Relaxed structures: amorphous C89H11 at 3.221 g/cm³

A learned potential made each cell by melting and quenching, and DFT then relaxed it at 0 K.

A cell of the glass, at a fixed density (C96H12), relaxed in r2SCAN+rVV10:
108
Lattice="8.4375 0 0 0 8.4375 0 0 0 8.4375" pbc="T T T"
H 8.202 5.326 0.019
C 8.102 2.033 0.332
H 1.736 2.433 0.332
C 0.844 3.038 0.361
C 1.851 0.334 0.454
H 1.952 6.604 0.526
H 0.165 7.037 0.533
C 3.919 7.36 0.575
C 5.885 4.392 0.687
C 3.06 4.627 0.741
C 3.01 1.266 0.751
C 6.248 6.604 1.047
C 2.479 7.446 0.951
H 5.348 0.56 1.074
C 0.537 0.655 1.147
C 5.712 2.956 1.121
H 0.634 5.505 1.111
C 4.434 5.005 1.231
C 8.409 7.698 1.345
C 6.943 2.057 1.397
C 4.776 6.534 1.44
C 6.821 5.221 1.516
C 6.216 0.658 1.703
C 0.89 3.636 1.741
C 6.961 7.726 1.734
C 2.279 4.15 1.829
C 0.062 4.952 1.825
C 3.268 1.332 2.083
C 2.187 7.509 2.418
C 0.789 1.055 2.598
C 5.114 3.105 2.57
C 4.332 4.393 2.641
C 0.723 7.177 2.584
C 2.212 0.592 2.83
C 7.397 2.499 2.808
C 0.478 2.538 2.886
C 4.407 1.777 3.02
C 6.45 5.057 2.95
C 4.624 6.746 2.953
C 5.621 0.817 3.121
C 2.931 4.243 3.139
C 0.282 5.804 3.06
C 7.014 7.422 3.21
C 6.491 3.591 3.275
C 5.072 5.403 3.41
C 3.119 6.821 3.39
C 0.038 8.121 3.491
C 7.331 6.003 3.603
C 5.617 7.798 3.674
C 6.803 1.492 3.772
H 7.497 0.735 3.879
C 2.564 5.532 4.045
C 2.651 0.648 4.225
C 1.097 2.939 4.219
C 2.667 3.124 4.199
C 3.558 1.825 4.325
C 1.053 5.515 4.346
C 3.108 7.719 4.526
C 6.535 3.493 4.79
C 4.856 5.225 4.893
C 0.358 7.936 4.925
C 0.648 4.201 4.964
C 6.775 2.08 5.105
C 7.299 5.808 5.09
C 5.243 3.928 5.177
C 5.476 7.561 5.201
C 1.835 8.234 5.167
C 3.344 5.204 5.318
C 0.225 6.476 5.339
C 7.59 4.353 5.437
C 4.094 7.711 5.531
C 0.932 2.266 5.59
C 2.928 3.761 5.558
H 1.664 1.527 5.748
C 4.316 1.84 5.683
C 5.867 6.124 5.653
C 7.878 0.203 6.016
C 5.751 1.441 5.974
C 7.992 1.77 6.008
C 4.295 3.255 5.993
C 6.242 0.023 6.127
C 1.481 3.59 6.166
C 2.182 7.993 6.609
C 3.011 5.665 6.716
C 3.568 8.277 6.741
C 3.602 1.308 6.829
C 0.526 6.407 6.824
C 1.978 6.565 6.87
C 7.454 4.125 6.984
C 5.685 5.814 7.088
C 6.011 2.198 7.232
C 5.159 3.407 7.183
C 0.055 8.01 7.226
H 1.238 1.316 7.265
C 7.485 2.434 7.332
C 1.333 0.283 7.514
C 0.092 5.051 7.498
C 1.249 4.084 7.612
C 6.04 4.499 7.57
C 5.836 8.052 7.553
H 7.356 6.627 7.771
C 2.574 4.759 7.876
C 4.383 7.848 7.855
C 6.329 6.75 7.988
H 7.81 8.184 8.006
C 3.771 1.76 8.125
H 6.226 0.412 8.155
C 4.989 2.463 8.333

A cell of the glass, at a fixed density (C97H12), relaxed in r2SCAN+rVV10:
109
Lattice="8.4664 0 0 0 8.4664 0 0 0 8.4664" pbc="T T T"
C 7.512 2.232 0.124
C 3.322 5.653 0.077
C 3.488 7.142 0.067
C 7.799 8.328 0.112
C 2.006 0.639 0.471
C 0.045 5.905 0.504
C 5.014 7.274 0.499
C 7.399 6.985 0.662
C 5.093 0.359 0.771
C 4.001 3.266 0.82
C 7.997 3.493 0.825
C 7.464 1.036 0.97
C 5.386 3.065 0.956
C 0.993 3.792 1.048
C 2.439 1.883 1.199
C 2.79 7.951 1.157
C 5.889 4.462 1.329
C 3.358 5.234 1.522
C 0.802 5.188 1.646
C 6.204 0.89 1.685
H 8.29 1.106 1.668
C 3.932 0.225 1.784
C 1.872 3.055 1.937
C 3.273 3.815 1.896
C 7.203 3.968 2.011
C 5.272 6.812 1.955
C 5.718 2.222 2.146
C 4.87 5.399 2.102
C 2.092 5.719 2.247
C 6.81 7.121 2.157
C 3.36 1.419 2.374
C 2.217 7.204 2.389
C 8.088 4.931 2.687
H 1.271 7.636 2.667
C 4.491 7.789 2.824
C 6.65 0.062 2.863
C 6.832 2.855 2.915
C 4.502 2.23 3.008
C 7.651 6.292 2.957
H 1.478 0.71 3.173
C 3.906 3.622 3.26
C 1.709 2.761 3.423
C 2.28 1.363 3.48
C 4.637 4.928 3.525
C 3.322 7.248 3.531
C 7.885 2.035 3.649
C 5.405 0.058 3.737
C 7.806 0.687 3.657
H 6.339 3.333 3.747
C 2.202 5.194 3.675
C 2.636 3.742 4.048
C 0.01 6.727 4.048
C 8.355 4.391 4.135
C 3.486 5.848 4.102
C 5.031 1.475 4.189
C 0.471 2.935 4.276
H 6.097 6.057 4.277
C 0.914 5.553 4.399
H 5.937 1.946 4.551
C 5.722 5.089 4.594
H 6.586 7.362 4.632
C 0.042 8.197 4.581
H 5.386 7.977 4.715
C 2.965 7.94 4.807
C 2.81 0.951 4.863
C 7.015 4.382 4.971
H 1.976 7.536 4.96
C 7.524 7.2 5.057
C 4.026 1.682 5.178
C 2.589 3.579 5.573
C 3.638 5.873 5.629
H 7.506 1.509 5.739
C 1.23 5.652 5.731
C 1.36 2.715 5.787
C 0.721 0.215 5.904
C 1.832 1.218 5.95
C 4.979 5.268 5.932
H 5.907 1.055 6.033
C 3.662 7.35 6.015
C 3.876 2.808 6.146
C 2.456 5.091 6.222
C 7.077 3.962 6.261
C 5.083 7.618 6.327
C 7.379 6.81 6.422
C 8.03 0.944 6.492
C 4.775 3.927 6.559
C 0.158 5.761 6.676
C 5.88 6.443 6.705
C 5.738 0.362 6.843
C 8.239 4.3 7.04
C 0.788 3.111 7.118
C 2.882 7.804 7.232
C 7.204 8.364 7.151
C 2.715 0.823 7.327
C 5.969 3.741 7.261
C 1.313 7.685 7.275
C 3.709 1.893 7.438
C 0.084 1.805 7.59
C 2.178 5.157 7.731
C 0.959 6.222 7.802
C 5.116 1.285 7.917
H 4.186 5.222 8.059
C 6.053 2.524 8.176
C 1.78 3.701 8.15
C 0.758 0.31 8.25
C 6.068 6.421 8.257
C 7.751 4.667 8.41
C 6.288 4.934 8.439
C 3.031 2.734 8.462

A cell of the glass, at a fixed density (C97H12), relaxed in r2SCAN+rVV10:
109
Lattice="8.4664 0 0 0 8.4664 0 0 0 8.4664" pbc="T T T"
C 5.13 2.822 0.117
C 8.047 5.321 0.207
C 2.412 0.676 0.318
C 5.991 4.067 0.441
C 4.031 7.136 0.414
C 3.583 2.803 0.469
C 5.893 1.368 0.634
C 0.014 4.002 0.707
C 7.542 7.586 0.769
C 7.333 1.844 0.92
C 2.762 4.089 0.925
C 1.371 8.304 0.907
H 4.213 0.969 1.142
C 1.814 6.762 1.053
C 5.29 7.428 1.074
C 3.334 1.534 1.214
C 7.176 3.367 1.199
C 7.932 6.269 1.351
C 1.216 3.944 1.616
C 5.217 4.848 1.553
C 3.185 6.607 1.562
C 5.671 0.274 1.755
C 3.656 4.982 1.761
H 5.12 2.398 1.988
H 1.205 2.941 2.021
C 5.517 6.257 1.987
C 7.091 8.345 1.979
C 0.806 6.341 2.061
C 7.896 1.051 2.187
C 0.915 0.427 2.283
C 6.222 3.911 2.444
C 6.886 6.154 2.442
C 3.114 1.73 2.666
C 1 4.966 2.748
C 1.704 1.552 2.946
C 5.328 2.82 2.944
C 3.408 7.425 2.956
C 7.026 7.431 3.15
C 0.903 7.524 3.062
C 5.221 0.5 3.169
C 3.53 4.527 3.152
C 6.898 4.943 3.291
C 4.732 6.683 3.322
C 3.759 0.454 3.378
C 3.869 3.052 3.363
C 7.408 1.536 3.551
C 5.926 1.698 3.681
C 2.14 4.742 3.711
H 7.831 2.51 3.776
C 8.288 4.943 3.774
C 2.164 7.291 3.854
C 5.725 7.704 3.854
C 8.211 7.562 3.975
C 1.297 2.184 4.054
C 4.543 5.444 4.117
H 8.417 4.117 4.44
C 5.937 4.921 4.409
C 1.913 3.47 4.6
C 2.263 5.945 4.597
C 7.967 0.521 4.655
H 5.703 1.827 4.731
C 8.331 6.251 4.701
C 3.386 3.029 4.834
C 3.452 0.436 4.945
C 0.769 1.266 5.07
C 1.947 8.438 5.139
C 3.604 5.627 5.309
C 5.799 8.036 5.283
H 7.486 6.12 5.365
C 3.627 1.765 5.461
C 6.185 4.106 5.47
C 1.132 6.151 5.479
C 6.909 0.238 5.705
C 3.702 4.203 5.881
C 4.444 8.029 5.917
C 7.309 3.069 5.971
C 1.297 3.773 6.012
C 0.361 2.569 6.178
C 1.481 7.46 6.248
C 5.069 3.928 6.308
C 0.735 5.085 6.351
C 3.845 6.662 6.409
H 6.288 6.469 6.552
C 6.531 2.267 6.687
H 7.835 7.448 6.655
C 4.043 1.777 6.794
C 6.9 0.929 7.048
C 2.667 3.861 6.973
C 5.229 2.739 7.066
H 7.074 4.541 7.128
C 2.593 7.113 7.146
C 4.422 0.377 7.216
C 0.292 7.369 7.203
C 0.64 1.86 7.437
C 2.999 2.532 7.572
C 0.489 5.851 7.586
C 6.028 6.296 7.589
C 4.555 6.196 7.67
C 1.881 1.679 7.85
C 5.832 0.387 7.896
H 4.259 5.172 7.855
C 6.722 5.039 8.006
C 3.319 8.17 8.036
C 8.06 1.115 8.061
C 2.526 4.731 8.122
C 1.944 6.046 8.131
H 0.254 3.422 8.289
C 6.275 7.494 8.446
C 0.146 8.23 8.461

A cell of the glass, at a fixed density (C97H12), relaxed in r2SCAN+rVV10:
109
Lattice="8.4664 0 0 0 8.4664 0 0 0 8.4664" pbc="T T T"
C 8.123 7.36 0.022
C 2.657 1.729 0.111
C 6.4 1.762 0.13
C 7.141 6.319 0.162
C 1.106 6.728 0.227
C 4.007 1.215 0.302
C 1.305 4.143 0.257
C 1.774 0.678 0.609
C 0.451 1.297 0.611
C 6.64 4.075 0.56
C 7.522 5.118 0.68
C 2.377 3.114 0.898
C 8.056 0.114 1.021
C 6.638 0.493 0.978
C 3.771 3.633 0.999
C 4.265 0.221 1.123
C 3.65 5.17 1.192
C 0.335 4.825 1.325
C 6.667 2.847 1.351
C 5.595 8.241 1.424
H 3.072 7.033 1.487
C 1.138 6.071 1.617
C 0.526 2.216 1.696
H 5.784 5.155 1.726
C 1.996 0.288 2.049
C 2.453 5.456 2.015
C 3.272 7.964 1.955
C 4.944 5.692 2.086
C 7.897 2.807 2.247
C 4.323 3.056 2.32
C 0.386 8.27 2.348
C 1.705 2.659 2.353
C 5.704 2.769 2.443
C 5.408 7.143 2.431
C 0.329 6.829 2.578
C 8.411 4.158 2.663
C 2.378 1.446 2.96
C 7.649 6.267 3.093
C 4.184 7.688 3.099
C 3.794 1.836 3.218
C 2.418 4.779 3.288
C 1.254 3.827 3.366
C 7.369 4.942 3.362
C 8.239 0.516 3.549
C 3.767 4.071 3.467
C 6.56 7.106 3.46
C 7.726 2.045 3.584
C 4.735 5.222 3.563
H 1.781 6.76 3.611
C 6.235 2.24 3.74
C 4.421 0.582 3.828
C 6.934 8.385 3.943
C 3.909 6.539 4.038
C 2.457 6.061 4.117
C 5.834 0.894 4.25
C 6.107 4.696 4.252
C 2.134 1.056 4.439
C 3.675 2.877 4.393
C 0.816 0.37 4.68
C 1.083 3.319 4.813
C 8.28 2.519 4.948
C 6.006 3.279 4.909
C 3.436 0.318 5.047
C 2.358 2.531 4.987
C 6.76 7.298 4.985
H 6.208 5.349 5.122
H 8.198 5.119 5.197
C 4.125 7.309 5.327
C 0.142 1.262 5.631
C 4.687 2.974 5.573
C 2.035 6.322 5.626
C 1.022 7.584 5.566
C 5.892 0.732 5.761
C 8.042 7.02 5.847
C 5.544 7.727 5.807
C 7.158 3.045 5.882
C 8.313 5.631 6.15
C 3.389 6.401 6.145
C 1.337 3.888 6.308
H 7.337 3.995 6.281
C 7.336 0.761 6.431
C 3.575 0.968 6.355
C 2.572 3.071 6.403
C 4.868 1.609 6.457
C 1.289 5.356 6.511
C 3.881 3.739 6.693
C 1.066 1.286 6.796
C 3.966 5.29 6.942
H 7.592 5.29 6.853
C 2.472 1.749 7.041
C 1.022 8.3 6.952
C 8.028 7.956 7.068
C 7.283 1.939 7.306
C 5.501 7.631 7.291
C 5.35 5.346 7.453
H 4.458 7.802 7.531
C 0.562 3.48 7.616
H 8.098 3.98 7.63
H 5.989 8.457 7.722
C 0.224 2.041 7.766
H 2.828 7.842 7.812
C 5.998 6.441 7.863
C 5.018 1.919 8.003
C 1.727 5.496 7.993
C 4.528 3.327 8.082
C 5.65 4.203 8.116
C 1.813 7.943 8.157
C 3.234 5.666 8.257
H 3.492 6.697 8.335

A cell of the glass, at a fixed density (C97H12), relaxed in r2SCAN+rVV10:
109
Lattice="8.4664 0 0 0 8.4664 0 0 0 8.4664" pbc="T T T"
C 7.616 1.52 0.026
C 8.32 3.072 0.079
C 4.403 3.239 0.061
H 6.294 2.76 0.248
C 4.656 4.702 0.345
C 3.556 5.584 0.311
C 3.996 7.003 0.254
C 1.526 7.344 0.264
C 3.005 2.766 0.352
C 2.327 5.137 0.516
C 6.677 7.565 0.549
C 1.129 5.904 0.62
C 5.348 1.021 0.81
C 5.46 2.499 0.849
C 6.828 0.666 0.943
C 2.124 3.751 0.971
C 2.551 1.473 1.128
C 0.745 3.32 1.079
C 1.135 0.982 1.346
C 6.879 4.774 1.304
C 5.377 5.037 1.625
C 1.313 7.995 1.576
C 4.19 7.407 1.688
C 4.605 0.377 2.018
C 6.636 7.047 2.048
C 0.568 5.79 2.062
H 3.236 7.238 2.141
C 7.496 5.821 2.193
C 3.444 1.287 2.293
C 5.913 2.901 2.258
C 7.215 3.74 2.34
C 5.22 6.489 2.304
C 7.397 0.961 2.408
H 3.945 2.231 2.408
C 0.178 3.266 2.362
C 2.416 4.002 2.411
C 0.372 1.554 2.513
C 0.899 7.152 2.522
C 5.027 4.017 2.695
C 1.064 4.427 2.948
H 2.494 6.07 2.945
C 3.592 4.119 3
C 6.327 1.785 3.109
C 6.885 8.168 3.117
C 5.491 0.54 3.263
C 7.092 4.938 3.4
C 2.67 1.328 3.587
H 3.18 8.059 3.644
C 1.312 1.354 3.654
C 5.743 4.528 3.879
C 4.898 6.665 3.861
C 0.518 7.222 3.878
C 2.659 6.096 4.006
C 3.546 7.229 4.229
C 3.509 4.868 4.266
H 5.683 7.216 4.344
C 7.796 7.693 4.264
C 0.809 4.738 4.41
C 6.657 2.26 4.52
C 4.848 0.824 4.567
C 4.864 5.416 4.615
C 7.762 4.713 4.711
C 1.324 6.225 4.653
C 3.542 1.427 4.884
C 6.357 3.642 4.867
C 0.839 1.596 4.993
H 1.313 2.579 5.174
C 3.003 3.952 5.229
C 7.883 1.864 5.27
C 1.67 4.029 5.36
C 5.814 1.156 5.511
C 3.486 7.612 5.649
C 7.72 7.831 5.758
C 3.597 2.809 5.906
C 2.968 0.492 5.96
C 7.179 0.694 5.96
H 4.566 7.598 5.989
C 1.435 0.721 6.104
C 7.675 5.324 6.121
C 5.098 5.384 6.107
C 1.353 6.548 6.14
C 5.709 4.012 6.306
C 0.659 7.885 6.392
H 2.78 2.541 6.534
C 7.748 2.744 6.53
C 2.762 6.749 6.621
C 7.083 6.705 6.578
H 3.296 5.793 6.693
C 1.272 4.083 6.764
C 0.546 5.412 6.8
C 5.662 6.565 6.819
C 5.518 1.594 6.911
C 4.779 2.924 6.905
C 7.053 4.161 6.916
C 6.998 1.614 7.183
C 0.543 2.884 7.259
H 2.185 4.206 7.315
C 1.284 1.56 7.413
C 3.408 0.522 7.467
C 4.898 0.522 7.843
C 2.858 7.565 7.938
C 0.407 7.903 7.89
C 7.706 6.968 8.038
C 5.319 7.405 8.038
C 2.614 1.553 8.114
H 5.334 5.069 8.057
C 0.005 5.621 8.17
C 0.428 0.851 8.406
C 7.508 4.432 8.397

A cell of the glass, at a fixed density (C97H12), relaxed in r2SCAN+rVV10:
109
Lattice="8.4664 0 0 0 8.4664 0 0 0 8.4664" pbc="T T T"
C 0.821 2.184 0.12
C 3.578 2.84 0.19
H 4.631 2.927 0.335
C 2.55 7.619 0.278
C 5.968 1.577 0.534
C 8.154 4.346 0.737
H 1.621 2.265 0.814
C 8.083 2.91 0.8
C 3.361 0.373 0.856
C 5.938 7.535 0.891
H 4.324 5.929 1.134
C 6.73 0.317 1.152
C 8.234 0.334 1.228
C 6.688 4.838 1.21
C 8.338 6.483 1.161
C 2.106 5.317 1.262
C 6.827 6.353 1.512
C 3.153 2.844 1.607
C 0.569 5.175 1.565
C 2.52 6.786 1.559
C 4.62 7.896 1.693
C 3.977 6.599 1.907
C 2.841 1.323 2.021
C 5.583 1.872 2.024
C 0.258 7.565 1.985
C 3.015 4.296 2.141
C 8.013 2.539 2.235
C 0.107 1.173 2.391
C 4.118 2.112 2.425
C 1.641 7.56 2.517
C 6.306 0.619 2.579
C 6.285 4.248 2.562
H 1.422 3.082 2.705
C 1.63 0.746 2.832
C 6.584 2.811 2.751
C 4.788 4.421 2.859
C 0.267 4.772 3.004
C 0.444 3.293 3.096
C 6.916 6.513 3.056
C 4.534 5.928 3.21
C 5.268 8.258 3.156
C 7.954 7.599 3.312
H 3.293 8.273 3.291
C 7.599 0.604 3.356
C 7.304 5.121 3.489
C 2.649 4.578 3.584
C 4.238 2.896 3.652
C 5.645 6.884 3.713
C 1.604 6.765 3.839
C 1.38 5.257 3.869
C 6.419 2.267 4.244
C 3.549 5.724 4.251
C 3.207 8.442 4.333
C 1.881 0.837 4.355
C 5.114 2.001 4.449
C 3.003 3.309 4.402
C 4.657 0.537 4.541
C 0.369 2.722 4.513
C 0.425 7.303 4.451
C 7.635 1.478 4.617
C 2.825 6.989 4.753
C 1.84 2.27 4.884
C 7.496 5.029 5.014
C 0.864 0.048 5.316
C 1.261 4.802 5.331
C 5.81 7.02 5.278
C 0.06 3.922 5.408
C 4.184 5.071 5.354
C 8.269 6.397 5.413
C 3.792 3.825 5.568
H 2.114 4.316 5.728
C 5.206 8.273 5.73
C 7.95 0.462 5.795
H 6.031 3.863 5.971
C 6.4 4.867 6.041
C 5.22 5.809 6.003
C 7.245 7.275 5.959
H 3.545 0.911 6.112
H 4.243 3.11 6.221
C 1.07 5.965 6.18
C 2.337 6.9 6.23
H 6.564 2.425 6.341
C 1.94 2.128 6.375
C 1.762 8.225 6.577
C 2.763 1.009 6.825
C 8.418 3.432 6.814
H 5.158 2.016 7.06
C 7.306 2.415 7.114
C 5.283 8.448 7.069
C 7.789 0.993 7.198
C 1.112 2.692 7.226
C 6.968 5.168 7.368
C 7.133 6.753 7.394
H 6.934 0.457 7.528
C 4.669 6.175 7.476
C 0.889 5.586 7.562
C 3.127 6.561 7.595
C 8.281 4.607 7.72
C 5.005 1.226 7.79
C 5.733 7.26 7.899
C 3.458 4.205 8.05
C 1.174 8.019 7.976
C 3.562 1.345 8.14
C 4.674 4.823 8.082
C 2.351 5.284 8.179
C 0.166 6.814 8.157
C 0.362 0.757 8.371
C 6.067 4.367 8.4
C 6.771 2.752 8.453
